Relaxed point defects in KAlSb4 (Pnma)

Each is one defect in a periodic cell, named by the atoms that it adds and removes. Nearby atoms may have rearranged, and its site needn't be the most stable one. Unless it was free, the lattice is the bulk crystal's, which may come from another functional.

Al in place of one Sb atom (Al13K12Sb47, charge -2), relaxed in r2SCAN:
72
Lattice="10.5418 0 0 0 12.7398 0 0 0 18.0968" pbc="T T T"
Sb 10.218 9.555 0.882
Sb 10.163 1.08 0.992
Sb 10.151 5.268 1.042
K 7.199 3.183 1.285
K 7.201 7.424 1.258
K 7.195 11.667 1.254
Sb 3.483 3.175 1.83
Sb 3.486 7.417 1.836
Sb 3.489 11.689 1.84
Al 1.921 1.062 2.437
Al 1.949 9.554 2.377
Al 1.936 5.293 2.454
Sb 6.538 1.057 4.079
Sb 6.503 5.293 4.086
Sb 6.483 9.533 4.066
Sb 4.599 3.184 4.459
Al 9.85 3.26 4.51
Sb 4.551 7.463 4.486
Sb 4.588 11.701 4.48
Sb 9.896 7.369 4.57
Sb 9.84 11.718 4.562
Sb 1.185 9.546 4.948
Sb 1.107 1.134 4.959
Sb 1.216 5.215 5.008
Al 7.231 9.544 6.642
Al 7.264 1.112 6.669
Al 7.249 5.251 6.669
Sb 8.843 3.189 7.136
Sb 8.767 7.417 7.2
Sb 8.758 11.678 7.21
K 1.941 7.407 7.733
K 1.942 11.701 7.716
K 1.902 3.164 7.802
Sb 4.954 1.064 8.132
Sb 4.95 9.543 8.135
Sb 4.952 5.302 8.15
Sb 5.61 3.174 9.978
Sb 5.637 7.426 9.974
Sb 5.63 11.671 9.956
K 8.642 1.109 10.175
K 8.654 5.266 10.164
K 8.669 9.554 10.184
Sb 1.797 9.556 10.848
Sb 1.787 1.057 10.875
Sb 1.793 5.315 10.876
Al 3.331 3.186 11.431
Al 3.35 7.44 11.427
Al 3.347 11.675 11.418
Sb 9.324 3.203 13.137
Sb 9.309 7.442 13.117
Sb 9.303 11.689 13.111
Sb 0.687 1.038 13.514
Sb 0.696 5.306 13.516
Sb 0.686 9.542 13.493
Sb 5.973 1.052 13.639
Sb 5.968 5.297 13.642
Sb 5.97 9.541 13.658
Sb 4.052 3.197 14.031
Sb 4.049 7.445 14.034
Sb 4.052 11.694 14.025
Al 8.625 3.194 15.745
Al 8.638 7.437 15.735
Al 8.63 11.682 15.728
Sb 7.065 1.065 16.277
Sb 7.065 5.315 16.278
Sb 7.075 9.557 16.292
K 3.356 1.075 16.938
K 3.365 5.301 16.942
K 3.341 9.559 16.929
Sb 0.359 7.394 17.208
Sb 0.359 11.701 17.186
Sb 0.319 3.192 17.267

Al in place of one Sb atom (Al13K12Sb47, charge +1, atomic moments summing to 0.4 μB), relaxed in r2SCAN:
72
Lattice="10.5418 0 0 0 12.7398 0 0 0 18.0968" pbc="T T T"
Sb 10.163 1.044 0.886
Sb 10.164 5.332 0.877
Sb 10.165 9.555 0.891
K 7.274 3.186 1.228
K 7.159 7.432 1.182
K 7.164 11.67 1.185
Sb 3.525 7.464 1.782
Sb 3.527 11.647 1.763
Al 1.854 0.885 2.344
Al 1.858 5.475 2.329
Al 1.899 9.557 2.333
Al 2.944 3.185 2.932
Sb 6.352 1.085 4.067
Sb 6.342 5.257 4.078
Sb 6.469 9.533 4.065
Sb 4.521 11.661 4.444
Sb 9.871 3.187 4.544
Sb 4.517 7.462 4.464
Sb 9.821 7.456 4.539
Sb 9.828 11.692 4.57
Sb 1.209 9.547 4.939
Sb 1.246 1.033 4.983
Sb 4.6 3.19 5.031
Sb 1.23 5.304 4.969
Al 7.209 1.023 6.63
Al 7.216 5.323 6.626
Al 7.214 9.542 6.653
Sb 8.741 3.172 7.158
Sb 8.779 7.431 7.193
Sb 8.775 11.664 7.213
K 1.898 3.182 7.907
K 1.917 7.446 7.873
K 1.914 11.646 7.889
Sb 4.937 1.026 8.113
Sb 4.95 5.334 8.119
Sb 4.951 9.547 8.137
Sb 5.623 3.173 9.902
Sb 5.661 7.439 9.959
Sb 5.653 11.66 9.953
K 8.653 1.068 10.242
K 8.659 5.299 10.235
K 8.666 9.554 10.254
Sb 1.803 1.057 10.879
Sb 1.808 5.311 10.877
Sb 1.809 9.552 10.883
Al 3.361 3.184 11.398
Al 3.373 7.432 11.409
Al 3.369 11.677 11.408
Sb 9.356 3.197 13.129
Sb 9.351 7.438 13.115
Sb 9.349 11.693 13.12
Sb 0.721 1.045 13.52
Sb 0.724 5.295 13.517
Sb 0.716 9.539 13.521
Sb 6.011 1.05 13.611
Sb 6.011 5.291 13.61
Sb 6.013 9.542 13.6
Sb 4.097 3.195 13.981
Sb 4.105 7.443 13.99
Sb 4.102 11.688 13.988
Al 8.623 3.187 15.718
Al 8.595 7.434 15.698
Al 8.594 11.683 15.704
Sb 7.054 1.073 16.268
Sb 7.057 5.301 16.266
Sb 7.052 9.555 16.255
K 3.308 1.035 16.773
K 3.31 5.345 16.777
K 3.353 9.559 16.791
Sb 0.367 3.184 17.195
Sb 0.335 7.447 17.161
Sb 0.334 11.668 17.168

Sb in place of one K atom (Al12K11Sb49, charge +2), relaxed in r2SCAN:
72
Lattice="10.5418 0 0 0 12.7398 0 0 0 18.0968" pbc="T T T"
Sb 10.162 9.563 0.913
Sb 10.175 1.108 0.952
Sb 10.164 5.279 0.953
K 7.169 7.359 1.13
K 7.185 11.75 1.139
Sb 3.5 11.638 1.633
Sb 3.494 7.472 1.657
Sb 6.38 3.19 1.802
Sb 3.423 3.188 2.064
Al 1.921 9.558 2.304
Al 1.921 0.906 2.361
Al 1.909 5.459 2.368
Sb 6.577 9.524 3.948
Sb 6.275 1.268 4.14
Sb 6.246 5.106 4.155
Sb 4.607 11.646 4.239
Sb 4.562 7.494 4.275
Sb 9.896 7.452 4.518
Sb 9.901 11.692 4.515
Sb 9.983 3.18 4.557
Sb 4.191 3.206 4.835
Sb 1.273 9.554 4.933
Sb 1.315 1.001 4.992
Sb 1.304 5.33 4.998
Al 7.172 9.553 6.574
Al 7.29 1.104 6.712
Al 7.312 5.266 6.709
Sb 8.76 7.46 7.133
Sb 8.752 11.66 7.119
Sb 8.884 3.178 7.203
K 1.906 3.174 7.938
K 1.861 7.443 7.918
K 1.85 11.656 7.931
Sb 4.944 5.292 8.043
Sb 4.89 9.556 8.025
Sb 4.934 1.069 8.056
Sb 5.618 7.439 9.839
Sb 5.633 3.181 9.882
Sb 5.618 11.66 9.853
K 8.647 1.053 10.342
K 8.648 5.308 10.338
K 8.638 9.559 10.307
Sb 1.796 1.059 10.9
Sb 1.795 5.302 10.893
Sb 1.801 9.55 10.91
Al 3.364 3.184 11.391
Al 3.368 7.419 11.381
Al 3.366 11.682 11.389
Sb 9.389 3.186 13.198
Sb 9.378 7.426 13.173
Sb 9.39 11.685 13.175
Sb 0.761 1.036 13.563
Sb 6.061 1.058 13.635
Sb 0.756 5.287 13.556
Sb 6.075 5.285 13.635
Sb 0.745 9.525 13.567
Sb 6.082 9.544 13.585
Sb 4.174 7.44 13.934
Sb 4.161 11.684 13.943
Sb 4.144 3.199 13.953
Al 8.642 3.183 15.793
Al 8.6 7.418 15.757
Al 8.607 11.684 15.754
Sb 7.063 1.092 16.314
Sb 7.059 5.266 16.318
Sb 7.054 9.553 16.268
K 3.359 1.057 16.733
K 3.361 5.334 16.732
K 3.319 9.556 16.686
Sb 0.389 3.194 17.244
Sb 0.331 7.414 17.232
Sb 0.338 11.708 17.228

Sb in place of one K atom (Al12K11Sb49, charge -2), relaxed in r2SCAN:
72
Lattice="10.5418 0 0 0 12.7398 0 0 0 18.0968" pbc="T T T"
Sb 10.104 9.554 0.84
Sb 10.027 1.025 0.891
Sb 9.934 5.279 0.989
K 6.993 7.39 1.198
K 7.041 11.71 1.219
Sb 3.36 3.191 1.797
Sb 3.33 7.388 1.815
Sb 3.382 11.699 1.798
Al 1.803 1.077 2.329
Al 1.842 9.559 2.319
Al 1.753 5.263 2.354
Sb 8.427 3.081 2.873
Sb 6.447 1.056 3.978
Sb 6.468 5.217 3.956
Sb 6.125 9.509 4.09
Sb 4.487 3.202 4.413
Sb 4.188 7.388 4.547
Sb 4.318 11.672 4.501
Sb 9.843 11.719 4.519
Sb 9.973 7.488 4.568
Sb 1.376 0.898 4.996
Sb 10.193 3.217 4.97
Sb 1.462 5.492 5.032
Sb 1.385 9.583 4.966
Al 7.224 5.287 6.548
Al 7.208 1.049 6.559
Al 7.154 9.532 6.567
Sb 8.735 7.43 7.144
Sb 8.722 11.651 7.14
Sb 8.685 3.167 7.353
K 2.013 3.186 7.857
K 1.88 7.482 7.86
K 1.891 11.643 7.86
Sb 4.928 1.041 8.059
Sb 4.953 5.329 8.062
Sb 4.933 9.543 8.132
Sb 5.594 3.175 9.886
Sb 5.626 7.413 9.944
Sb 5.614 11.687 9.928
K 8.626 9.544 10.175
K 8.608 1.039 10.251
K 8.614 5.327 10.251
Sb 1.78 1.056 10.855
Sb 1.781 5.301 10.856
Sb 1.791 9.547 10.851
Al 3.341 3.179 11.397
Al 3.343 7.425 11.404
Al 3.34 11.674 11.407
Sb 9.3 3.194 13.13
Sb 9.339 7.459 13.112
Sb 9.339 11.659 13.094
Sb 0.681 1.045 13.492
Sb 0.683 5.288 13.497
Sb 0.732 9.535 13.516
Sb 6.024 1.019 13.587
Sb 6.022 5.301 13.586
Sb 5.981 9.534 13.618
Sb 4.121 3.183 13.969
Sb 4.076 7.422 13.992
Sb 4.075 11.696 13.998
Al 8.658 7.422 15.728
Al 8.654 11.669 15.708
Al 8.588 3.187 15.751
Sb 7.063 1.042 16.247
Sb 7.049 5.315 16.246
Sb 7.084 9.548 16.256
K 3.389 1.091 16.907
K 3.389 5.28 16.904
K 3.365 9.535 16.878
Sb 0.406 11.611 17.122
Sb 0.384 7.444 17.177
Sb 0.268 3.214 17.283

Sb in place of one K atom (Al12K11Sb49, charge +1, atomic moments summing to 0.4 μB), relaxed in r2SCAN:
72
Lattice="10.5418 0 0 0 12.7398 0 0 0 18.0968" pbc="T T T"
Sb 10.208 5.296 0.91
Sb 10.164 9.55 0.894
Sb 10.14 1.11 0.951
K 7.142 11.687 1.137
K 7.166 7.269 1.177
Sb 6.3 2.567 1.506
Sb 3.465 11.649 1.709
Sb 3.53 7.491 1.771
Sb 3.437 3.142 2.028
Al 1.941 5.45 2.345
Al 1.899 9.547 2.334
Al 1.882 0.939 2.391
Sb 6.539 9.542 3.997
Sb 6.268 1.224 4.146
Sb 6.355 5.261 4.092
Sb 4.562 11.658 4.327
Sb 4.556 7.516 4.437
Sb 9.901 3.186 4.548
Sb 9.859 7.448 4.537
Sb 9.825 11.711 4.533
Sb 4.326 3.333 4.747
Sb 1.202 9.573 4.943
Sb 1.235 1.014 5
Sb 1.268 5.3 4.961
Al 7.199 9.56 6.609
Al 7.286 1.113 6.725
Al 7.216 5.331 6.659
Sb 8.812 3.237 7.194
Sb 8.769 7.453 7.175
Sb 8.754 11.68 7.169
K 1.905 3.19 7.896
K 1.895 7.441 7.868
K 1.892 11.655 7.896
Sb 4.944 1.081 8.09
Sb 4.95 5.318 8.144
Sb 4.925 9.553 8.079
Sb 5.652 3.178 9.938
Sb 5.653 7.461 9.926
Sb 5.65 11.673 9.887
K 8.676 1.076 10.314
K 8.667 5.324 10.278
K 8.671 9.568 10.28
Sb 1.809 1.061 10.881
Sb 1.819 5.312 10.878
Sb 1.812 9.558 10.881
Al 3.369 3.185 11.408
Al 3.376 7.438 11.405
Al 3.376 11.682 11.387
Sb 9.396 7.438 13.139
Sb 9.403 3.196 13.168
Sb 9.401 11.693 13.155
Sb 0.771 1.046 13.542
Sb 0.768 5.296 13.535
Sb 0.762 9.537 13.537
Sb 6.038 1.058 13.577
Sb 6.053 5.297 13.597
Sb 6.05 9.54 13.593
Sb 4.136 3.206 13.977
Sb 4.141 7.439 13.976
Sb 4.14 11.693 13.956
Al 8.624 7.42 15.722
Al 8.62 11.674 15.732
Al 8.647 3.201 15.761
Sb 7.074 1.089 16.243
Sb 7.065 5.29 16.266
Sb 7.069 9.545 16.259
K 3.387 1.057 16.798
K 3.391 5.344 16.818
K 3.345 9.567 16.761
Sb 0.388 3.176 17.225
Sb 0.363 7.431 17.184
Sb 0.333 11.717 17.229

Sb in place of one K atom (Al12K11Sb49, charge -1, atomic moments summing to 0.4 μB), relaxed in r2SCAN:
72
Lattice="10.5418 0 0 0 12.7398 0 0 0 18.0968" pbc="T T T"
Sb 10.04 1.002 0.879
Sb 10.089 9.592 0.875
Sb 10.016 5.242 1.007
K 7.031 7.354 1.152
K 7.019 11.739 1.195
Sb 3.406 3.16 1.782
Sb 3.352 7.407 1.806
Sb 3.385 11.685 1.77
Al 1.812 1.07 2.319
Al 1.837 9.554 2.326
Al 1.834 5.247 2.359
Sb 8.394 3.133 2.811
Sb 6.5 1.104 4.025
Sb 6.391 5.269 3.991
Sb 6.247 9.479 4.053
Sb 4.478 3.187 4.419
Sb 4.457 11.671 4.413
Sb 4.247 7.44 4.519
Sb 9.798 11.713 4.519
Sb 9.94 7.449 4.561
Sb 1.339 0.897 4.979
Sb 10.179 3.22 4.958
Sb 1.459 5.455 5.026
Sb 1.289 9.578 4.953
Al 7.213 1.05 6.619
Al 7.196 5.302 6.573
Al 7.161 9.536 6.58
Sb 8.734 7.426 7.151
Sb 8.728 11.649 7.159
Sb 8.684 3.185 7.347
K 1.997 3.178 7.893
K 1.871 7.481 7.879
K 1.883 11.648 7.882
Sb 4.923 1.048 8.078
Sb 4.933 5.332 8.085
Sb 4.926 9.547 8.12
Sb 5.6 3.18 9.897
Sb 5.623 7.426 9.941
Sb 5.616 11.681 9.923
K 8.629 9.541 10.208
K 8.61 1.046 10.28
K 8.612 5.33 10.282
Sb 1.776 1.057 10.859
Sb 1.778 5.304 10.867
Sb 1.789 9.551 10.857
Al 3.337 3.18 11.397
Al 3.34 7.429 11.405
Al 3.341 11.678 11.401
Sb 9.321 3.197 13.141
Sb 9.358 7.45 13.135
Sb 9.338 11.663 13.094
Sb 0.688 1.039 13.499
Sb 0.707 5.284 13.517
Sb 0.731 9.544 13.515
Sb 6.025 1.021 13.583
Sb 6.003 5.302 13.572
Sb 5.979 9.534 13.603
Sb 4.115 3.18 13.965
Sb 4.07 7.428 13.99
Sb 4.08 11.693 13.985
Al 8.584 3.188 15.748
Al 8.61 7.425 15.725
Al 8.639 11.671 15.7
Sb 7.061 1.047 16.246
Sb 7.027 5.305 16.23
Sb 7.06 9.557 16.245
K 3.352 9.528 16.85
K 3.391 1.082 16.87
K 3.366 5.278 16.882
Sb 0.398 11.598 17.105
Sb 0.3 7.429 17.247
Sb 0.278 3.182 17.267

Sb in place of one Al atom (Al11K12Sb49, charge +2), relaxed in r2SCAN:
72
Lattice="10.5418 0 0 0 12.7398 0 0 0 18.0968" pbc="T T T"
Sb 10.148 1.061 0.65
Sb 10.185 5.293 0.879
Sb 10.185 9.566 0.881
K 7.19 3.207 1.192
K 7.166 7.422 1.162
K 7.191 11.646 1.188
Sb 3.487 7.429 1.835
Sb 3.544 3.305 1.89
Sb 3.543 11.546 1.902
Sb 1.898 1.057 2.369
Al 1.857 5.367 2.412
Al 1.853 9.483 2.416
Sb 6.497 1.044 4.057
Sb 6.444 5.314 4.078
Sb 6.456 9.519 4.075
Sb 9.679 3.279 4.523
Sb 4.52 7.448 4.5
Sb 9.682 11.616 4.542
Sb 4.591 3.18 4.556
Sb 9.786 7.433 4.607
Sb 4.604 11.692 4.56
Sb 0.931 1.06 5.043
Sb 1.145 5.277 4.993
Sb 1.141 9.544 4.997
Al 7.17 1.061 6.67
Al 7.161 5.324 6.686
Al 7.162 9.534 6.689
Sb 8.724 3.189 7.204
Sb 8.724 7.426 7.246
Sb 8.713 11.671 7.221
K 1.885 3.214 7.937
K 1.852 7.425 7.915
K 1.878 11.644 7.93
Sb 4.881 1.064 8.109
Sb 4.886 5.309 8.138
Sb 4.881 9.553 8.133
Sb 5.624 3.172 9.922
Sb 5.627 7.431 9.931
Sb 5.626 11.684 9.916
K 8.661 1.064 10.267
K 8.655 5.315 10.279
K 8.658 9.547 10.28
Sb 1.811 1.06 10.905
Sb 1.814 5.307 10.918
Sb 1.816 9.557 10.921
Al 3.371 3.181 11.437
Al 3.37 7.433 11.431
Al 3.375 11.686 11.435
Sb 9.363 3.19 13.113
Sb 9.356 7.442 13.137
Sb 9.359 11.691 13.114
Sb 0.726 1.044 13.54
Sb 0.719 5.292 13.55
Sb 6.055 1.051 13.644
Sb 6.053 5.29 13.61
Sb 0.717 9.541 13.553
Sb 6.058 9.546 13.606
Sb 4.141 3.197 14.008
Sb 4.153 7.444 13.99
Sb 4.145 11.689 14.005
Al 8.631 3.197 15.693
Al 8.623 7.433 15.719
Al 8.63 11.671 15.694
Sb 7.111 1.064 16.305
Sb 7.081 5.304 16.274
Sb 7.081 9.559 16.272
K 3.436 1.063 16.806
K 3.407 5.361 16.791
K 3.409 9.513 16.793
Sb 0.439 3.249 17.092
Sb 0.438 11.61 17.093
Sb 0.368 7.43 17.182

Sb in place of one Al atom (Al11K12Sb49, charge -2), relaxed in r2SCAN:
72
Lattice="10.5418 0 0 0 12.7398 0 0 0 18.0968" pbc="T T T"
Sb 9.67 1.187 0.436
Sb 10.236 5.296 0.913
Sb 10.366 9.755 0.941
K 6.9 3.248 1.21
K 7.323 7.47 1.259
K 7.295 11.628 1.296
Sb 3.367 2.968 1.933
Sb 3.545 7.317 1.854
Sb 3.849 11.454 1.916
Sb 1.329 0.211 2.203
Al 1.997 5.185 2.395
Al 2.084 9.504 2.403
Sb 6.553 1.074 4.148
Sb 6.593 5.28 4.133
Sb 6.67 9.494 4.165
Sb 4.562 3.19 4.47
Sb 4.687 7.424 4.489
Sb 9.818 3.205 4.572
Sb 4.751 11.634 4.573
Sb 9.759 11.621 4.609
Sb 9.842 7.408 4.656
Sb 1.134 0.994 4.936
Sb 1.229 5.26 4.973
Sb 1.205 9.551 4.953
Al 7.26 1.037 6.745
Al 7.276 5.301 6.726
Al 7.266 9.515 6.79
Sb 8.83 3.158 7.265
Sb 8.842 7.403 7.339
Sb 8.773 11.653 7.363
K 1.982 3.169 7.783
K 1.952 7.426 7.786
K 1.915 11.663 7.819
Sb 4.96 5.305 8.139
Sb 4.95 1.06 8.182
Sb 4.927 9.543 8.152
Sb 5.591 3.175 10.024
Sb 5.583 7.419 9.984
Sb 5.582 11.679 10.032
K 8.608 5.312 10.238
K 8.577 1.062 10.252
K 8.584 9.531 10.275
Sb 1.749 1.067 10.849
Sb 1.742 5.318 10.796
Sb 1.743 9.547 10.833
Al 3.282 3.203 11.433
Al 3.284 7.426 11.419
Al 3.282 11.676 11.445
Sb 9.249 3.233 13.046
Sb 9.244 11.678 13.044
Sb 9.288 7.432 13.125
Sb 0.672 5.284 13.449
Sb 0.594 1.063 13.457
Sb 5.903 1.053 13.488
Sb 0.645 9.553 13.467
Sb 5.89 9.537 13.64
Sb 5.876 5.308 13.654
Sb 3.993 3.17 14.028
Sb 3.953 7.452 14.038
Sb 4.011 11.715 14.035
Al 8.541 11.675 15.637
Al 8.583 3.248 15.654
Al 8.624 7.436 15.742
Sb 7.122 1.097 16.277
Sb 7.023 5.336 16.271
Sb 7.032 9.551 16.262
K 3.405 1.05 17.044
K 3.381 5.28 16.976
K 3.345 9.523 16.961
Sb 0.314 11.758 17.038
Sb 0.352 3.316 17.055
Sb 0.348 7.433 17.2

Sb in place of one Al atom (Al11K12Sb49, charge +1, atomic moments summing to 0.4 μB), relaxed in r2SCAN:
72
Lattice="10.5418 0 0 0 12.7398 0 0 0 18.0968" pbc="T T T"
Sb 9.891 1.061 0.587
Sb 10.205 5.295 0.883
Sb 10.202 9.575 0.879
K 7.136 3.234 1.206
K 7.184 7.422 1.175
K 7.143 11.634 1.193
Sb 3.487 7.432 1.835
Sb 3.567 3.296 1.908
Sb 3.577 11.546 1.923
Sb 1.832 1.047 2.29
Al 1.89 5.347 2.414
Al 1.882 9.501 2.414
Sb 6.497 1.049 4.073
Sb 6.498 5.317 4.099
Sb 6.53 9.512 4.09
Sb 4.573 7.452 4.484
Sb 4.605 3.206 4.559
Sb 9.727 3.247 4.551
Sb 9.782 7.431 4.629
Sb 9.713 11.641 4.555
Sb 4.639 11.662 4.564
Sb 1.026 1.044 5.027
Sb 1.16 5.285 4.991
Sb 1.14 9.547 4.989
Al 7.175 1.061 6.676
Al 7.184 5.325 6.706
Al 7.19 9.526 6.706
Sb 8.733 3.181 7.22
Sb 8.725 11.677 7.229
Sb 8.752 7.423 7.284
K 1.878 3.208 7.911
K 1.875 7.427 7.894
K 1.875 11.65 7.907
Sb 4.888 1.068 8.125
Sb 4.893 5.31 8.137
Sb 4.886 9.549 8.118
Sb 5.622 3.177 9.939
Sb 5.617 7.435 9.934
Sb 5.614 11.677 9.924
K 8.647 1.064 10.259
K 8.646 5.312 10.272
K 8.643 9.551 10.278
Sb 1.807 1.061 10.897
Sb 1.807 5.308 10.896
Sb 1.803 9.554 10.905
Al 3.363 3.185 11.436
Al 3.358 7.433 11.429
Al 3.363 11.681 11.436
Sb 9.345 3.201 13.097
Sb 9.352 7.44 13.129
Sb 9.339 11.687 13.096
Sb 0.701 1.047 13.525
Sb 0.717 5.287 13.529
Sb 0.708 9.546 13.537
Sb 6.047 1.047 13.602
Sb 6.029 5.297 13.616
Sb 6.034 9.537 13.61
Sb 4.132 3.186 14.008
Sb 4.12 7.444 13.999
Sb 4.138 11.695 14.005
Al 8.633 3.207 15.684
Al 8.632 7.433 15.717
Al 8.629 11.663 15.682
Sb 7.138 1.065 16.3
Sb 7.08 5.31 16.268
Sb 7.08 9.554 16.265
K 3.463 1.062 16.849
K 3.406 5.344 16.826
K 3.405 9.533 16.827
Sb 0.406 3.219 17.115
Sb 0.405 11.647 17.109
Sb 0.375 7.432 17.181

Sb in place of one Al atom (Al11K12Sb49, charge -1, atomic moments summing to 0.3 μB), relaxed in r2SCAN:
72
Lattice="10.5418 0 0 0 12.7398 0 0 0 18.0968" pbc="T T T"
Sb 9.6 1.079 0.581
Sb 10.201 5.288 0.913
Sb 10.219 9.586 0.907
K 7.04 3.267 1.222
K 7.202 7.416 1.224
K 7.094 11.562 1.245
Sb 3.506 7.389 1.839
Sb 3.569 3.237 1.965
Sb 3.629 11.528 2.016
Sb 1.804 0.994 2.17
Al 1.92 5.3 2.427
Al 1.935 9.479 2.426
Sb 6.598 1.01 4.107
Sb 6.553 5.282 4.134
Sb 6.581 9.445 4.133
Sb 9.741 3.211 4.548
Sb 4.56 7.417 4.515
Sb 9.699 11.621 4.54
Sb 4.643 3.177 4.611
Sb 9.771 7.405 4.635
Sb 4.702 11.634 4.654
Sb 1.108 0.986 4.931
Sb 1.192 5.252 4.996
Sb 1.167 9.507 4.98
Al 7.237 1.031 6.707
Al 7.226 5.285 6.735
Al 7.236 9.476 6.735
Sb 8.802 3.149 7.243
Sb 8.78 11.634 7.244
Sb 8.809 7.378 7.315
K 1.937 3.169 7.835
K 1.935 7.405 7.822
K 1.951 11.633 7.821
Sb 4.931 1.049 8.139
Sb 4.916 5.295 8.139
Sb 4.924 9.513 8.131
Sb 5.612 3.162 9.987
Sb 5.626 7.408 9.985
Sb 5.605 11.653 9.967
K 8.603 1.042 10.246
K 8.627 5.285 10.256
K 8.618 9.533 10.256
Sb 1.774 5.304 10.846
Sb 1.766 9.539 10.847
Sb 1.767 1.052 10.858
Al 3.32 3.178 11.419
Al 3.329 7.424 11.409
Al 3.32 11.666 11.414
Sb 9.302 3.203 13.089
Sb 9.324 7.433 13.132
Sb 9.3 11.673 13.09
Sb 0.659 1.043 13.488
Sb 5.955 1.042 13.485
Sb 0.695 5.276 13.487
Sb 0.69 9.541 13.489
Sb 5.932 5.302 13.626
Sb 5.939 9.531 13.614
Sb 4.054 3.169 13.999
Sb 4.011 7.447 14.01
Sb 4.057 11.705 13.991
Al 8.587 3.207 15.681
Al 8.598 7.438 15.726
Al 8.584 11.662 15.679
Sb 7.122 1.062 16.295
Sb 7.042 5.316 16.271
Sb 7.037 9.553 16.267
K 3.463 1.059 16.893
K 3.339 5.307 16.87
K 3.343 9.566 16.895
Sb 0.317 3.167 17.171
Sb 0.338 7.432 17.195
Sb 0.313 11.721 17.17

One K vacancy (Al24K23Sb96, charge -1), relaxed in r2SCAN:
143
Lattice="10.5418 -12.7398 0 10.5418 12.7398 0 0 0 18.0968" pbc="T T T"
Sb 10.175 -11.68 0.906
Sb 10.175 -7.43 0.906
Sb 10.181 -3.169 0.894
Sb 10.157 1.076 0.899
Sb 10.154 5.292 0.899
Sb 10.179 9.54 0.894
K 7.149 -5.285 1.198
K 17.692 -1.085 1.199
K 7.127 -0.92 1.188
K 17.69 3.184 1.199
K 7.125 7.291 1.186
Sb 14.006 -5.314 1.838
Sb 3.461 -1.053 1.839
Sb 14.004 -1.062 1.829
Sb 3.471 3.187 1.814
Sb 14.005 3.187 1.818
Sb 14.003 7.434 1.829
Al 12.457 -7.448 2.378
Al 12.455 -3.191 2.375
Al 1.914 1.081 2.379
Al 12.441 1.064 2.362
Al 12.439 5.308 2.36
Al 12.453 9.561 2.375
Sb 6.48 1.089 4.042
Sb 6.482 5.284 4.041
Sb 6.455 -7.429 4.072
Sb 6.459 -3.162 4.062
Sb 17.004 -3.205 4.062
Sb 16.999 1.061 4.072
Sb 4.563 3.185 4.442
Sb 4.556 -5.296 4.464
Sb 15.109 -5.337 4.478
Sb 15.1 -1.076 4.465
Sb 4.566 -1.035 4.478
Sb 15.085 3.183 4.458
Sb 9.818 -9.556 4.582
Sb 9.82 -5.312 4.573
Sb 9.822 -1.056 4.574
Sb 9.82 3.184 4.583
Sb 9.822 7.424 4.576
Sb 9.82 11.679 4.573
Sb 11.727 -7.433 4.969
Sb 11.724 -3.182 4.966
Sb 1.185 1.065 4.971
Sb 11.738 1.065 4.965
Sb 11.737 5.308 4.964
Sb 11.726 9.555 4.967
Al 7.18 1.071 6.644
Al 7.18 5.298 6.643
Al 7.185 -7.43 6.663
Al 7.187 -3.178 6.655
Al 17.729 -3.192 6.656
Al 17.728 1.062 6.663
Sb 8.734 -9.554 7.223
Sb 8.735 -5.305 7.214
Sb 8.734 -1.053 7.214
Sb 19.277 -1.064 7.215
Sb 8.74 3.184 7.231
Sb 8.733 7.422 7.215
K 12.432 -9.557 7.832
K 12.426 -5.31 7.832
K 1.884 -1.063 7.832
K 12.415 -1.061 7.831
K 12.413 3.183 7.835
K 12.417 7.429 7.832
Sb 4.91 -3.185 8.133
Sb 15.453 -3.186 8.132
Sb 4.91 1.061 8.135
Sb 15.452 1.061 8.138
Sb 4.91 5.309 8.135
Sb 15.45 5.308 8.138
Sb 5.625 -5.306 9.948
Sb 16.168 -5.308 9.947
Sb 5.626 -1.062 9.947
Sb 16.167 -1.064 9.948
Sb 5.62 3.185 9.948
Sb 16.162 3.185 9.951
K 8.659 -7.429 10.246
K 8.658 -3.177 10.243
K 19.201 1.063 10.247
K 8.658 9.549 10.244
K 8.653 1.071 10.252
K 8.653 5.301 10.252
Sb 12.338 -7.429 10.868
Sb 12.341 -3.185 10.861
Sb 1.796 1.056 10.868
Sb 12.339 1.059 10.871
Sb 12.339 5.309 10.872
Sb 12.34 9.553 10.861
Al 13.894 -5.306 11.421
Al 3.352 -1.066 11.422
Al 13.891 -1.064 11.425
Al 3.346 3.184 11.418
Al 13.887 3.184 11.425
Al 13.892 7.431 11.424
Sb 9.348 -9.556 13.119
Sb 9.347 -5.307 13.121
Sb 9.348 -1.064 13.115
Sb 19.887 -1.066 13.12
Sb 9.338 3.182 13.14
Sb 9.349 7.43 13.115
Sb 11.255 -11.68 13.512
Sb 11.256 -7.429 13.513
Sb 11.26 -3.182 13.505
Sb 11.253 1.064 13.515
Sb 11.252 5.305 13.515
Sb 11.259 9.554 13.505
Sb 5.987 -3.183 13.629
Sb 16.528 -3.189 13.628
Sb 6.001 1.051 13.6
Sb 16.524 1.059 13.621
Sb 6.001 5.318 13.598
Sb 16.525 5.311 13.621
Sb 14.62 -5.316 14.012
Sb 4.078 -1.059 14.014
Sb 14.616 -1.068 14.019
Sb 4.099 3.183 13.998
Sb 14.618 3.183 14.016
Sb 14.616 7.432 14.018
Al 8.618 -9.555 15.712
Al 8.623 -5.299 15.717
Al 19.165 -1.073 15.716
Al 8.618 -1.042 15.709
Al 8.6 3.184 15.744
Al 8.618 7.41 15.71
Sb 7.07 -7.427 16.262
Sb 7.072 -3.175 16.272
Sb 17.614 -3.198 16.271
Sb 7.047 1.068 16.255
Sb 17.612 1.055 16.262
Sb 7.045 5.3 16.254
K 13.966 -7.449 16.916
K 3.389 -3.176 16.9
K 13.931 -3.193 16.9
K 3.425 1.08 16.915
K 13.914 1.066 16.895
K 13.913 5.306 16.895
Sb 10.889 -9.555 17.189
Sb 10.899 -5.308 17.193
Sb 10.898 -1.048 17.183
Sb 10.887 3.185 17.187
Sb 10.898 7.417 17.185
Sb 10.899 11.679 17.192
